Relaxed structures from a DFT study of gaseous ScF; name: scandium monofluoride

They can include metastable forms and fragments. An ion may have rearranged or come apart. Learned potentials proposed many of the starting structures.

The neutral form of ScF (1 F and 1 Sc atoms, singlet), relaxed in ωB97X-D3(BJ):
2
pbc="F F F"
Sc -0.001 -0.326 -0.846
F 0.001 0.326 0.846

The cation of ScF (1 F and 1 Sc atoms, charge +1, doublet), relaxed in ωB97X-D3(BJ):
2
pbc="F F F"
Sc 0.019 -0.344 -0.826
F -0.019 0.344 0.826

The anion of ScF (1 F and 1 Sc atoms, charge -1, doublet), relaxed in ωB97X-D3(BJ):
2
pbc="F F F"
Sc 0.021 -0.368 -0.883
F -0.021 0.368 0.883
